Relaxed crystal structures

NiSi2 (Fm-3m), relaxed in r2SCAN:
{"group": "Fm-3m", "cell": {"a": 5.384}, "sites": [["Ni", "4a", 0, 0, 0], ["Si", "8c", 0.25, 0.25, 0.25]]}

ReNiB (Pnma), relaxed in r2SCAN:
{"group": "Pnma", "cell": {"a": 5.679, "b": 3.018, "c": 6.966}, "sites": [["Re", "4c", 0.0144, 0.25, 0.6741], ["Ni", "4c", 0.1545, 0.25, 0.0477], ["B", "4c", 0.779, 0.25, 0.1452]]}

ReCoB (Pnma), relaxed in r2SCAN:
{"group": "Pnma", "cell": {"a": 5.599, "b": 3.243, "c": 6.465}, "sites": [["Re", "4c", 0.0287, 0.25, 0.6714], ["Co", "4c", 0.1453, 0.25, 0.0552], ["B", "4c", 0.7698, 0.25, 0.1249]]}

TaWNi2B2 (Pmn21), relaxed in r2SCAN:
{"group": "Pmn2_1", "cell": {"a": 3.277, "b": 5.767, "c": 6.673}, "sites": [["Ta", "2a", 0, 0.7786, 0.676], ["W", "2a", 0, 0.2809, 0.8268], ["Ni", "2a", 0, 0.8956, 0.0578], ["Ni", "2a", 0, 0.3915, 0.4444], ["B", "2a", 0, 0.5226, 0.1269], ["B", "2a", 0, 0.0095, 0.3723]]}

NbNiB (Pnma), relaxed in r2SCAN:
{"group": "Pnma", "cell": {"a": 5.846, "b": 3.314, "c": 6.779}, "sites": [["Nb", "4c", 0.0282, 0.25, 0.6787], ["Ni", "4c", 0.1412, 0.25, 0.0563], ["B", "4c", 0.7651, 0.25, 0.1225]]}

Ta2Ni (I4/mcm), relaxed in r2SCAN:
{"group": "I4/mcm", "cell": {"a": 6.189, "c": 4.842}, "sites": [["Ni", "4a", 0, 0, 0.25], ["Ta", "8h", 0.159, 0.659, 0]]}

HfWNi2B2 (Pmn21), relaxed in r2SCAN:
{"group": "Pmn2_1", "cell": {"a": 3.291, "b": 5.859, "c": 6.806}, "sites": [["Hf", "2a", 0, 0.7778, 0.681], ["W", "2a", 0, 0.2802, 0.8225], ["Ni", "2a", 0, 0.8946, 0.059], ["Ni", "2a", 0, 0.3886, 0.4463], ["B", "2a", 0, 0.5272, 0.1236], ["B", "2a", 0, 0.9976, 0.3749]]}

Ta3WNi4B4 (Pm), relaxed in r2SCAN:
{"group": "Pm", "cell": {"a": 5.792, "b": 3.292, "c": 6.717, "beta": 90.21}, "sites": [["W", "1a", 0.029, 0, 0.675], ["Ta", "1b", 0.4681, 0.5, 0.1762], ["Ta", "1b", 0.97, 0.5, 0.3246], ["Ta", "1a", 0.5284, 0, 0.8195], ["Ni", "1a", 0.1389, 0, 0.0556], ["Ni", "1b", 0.3572, 0.5, 0.5555], ["Ni", "1b", 0.8549, 0.5, 0.9417], ["Ni", "1a", 0.6419, 0, 0.4425], ["B", "1a", 0.7628, 0, 0.1223], ["B", "1b", 0.7422, 0.5, 0.6282], ["B", "1b", 0.2282, 0.5, 0.8686], ["B", "1a", 0.2627, 0, 0.3804]]}

Ta3WNi4B4 (Pmm2), relaxed in r2SCAN:
{"group": "Pmm2", "cell": {"a": 3.24, "b": 3.054, "c": 13.119}, "sites": [["W", "1a", 0, 0, 0.402], ["Ta", "1b", 0, 0.5, 0.5946], ["Ta", "1c", 0.5, 0, 0.8992], ["Ta", "1d", 0.5, 0.5, 0.098], ["Ni", "1a", 0, 0, 0.2062], ["Ni", "1b", 0, 0.5, 0.7925], ["Ni", "1c", 0.5, 0, 0.7003], ["Ni", "1d", 0.5, 0.5, 0.2955], ["B", "1a", 0, 0, 0.0347], ["B", "1b", 0, 0.5, 0.9631], ["B", "1c", 0.5, 0, 0.5309], ["B", "1d", 0.5, 0.5, 0.4588]]}

Ta3WNi4B4 (Pmn21), relaxed in r2SCAN:
{"group": "Pmn2_1", "cell": {"a": 6.591, "b": 6.713, "c": 5.788}, "sites": [["W", "2a", 0, 0.4254, 0.029], ["Ta", "2a", 0, 0.5699, 0.5312], ["Ta", "4b", 0.2495, 0.0743, 0.9703], ["Ni", "2a", 0, 0.8053, 0.1402], ["Ni", "2a", 0, 0.1918, 0.6431], ["Ni", "4b", 0.2482, 0.6932, 0.8578], ["B", "2a", 0, 0.8756, 0.7615], ["B", "2a", 0, 0.1342, 0.2662], ["B", "4b", 0.2498, 0.6202, 0.2364]]}
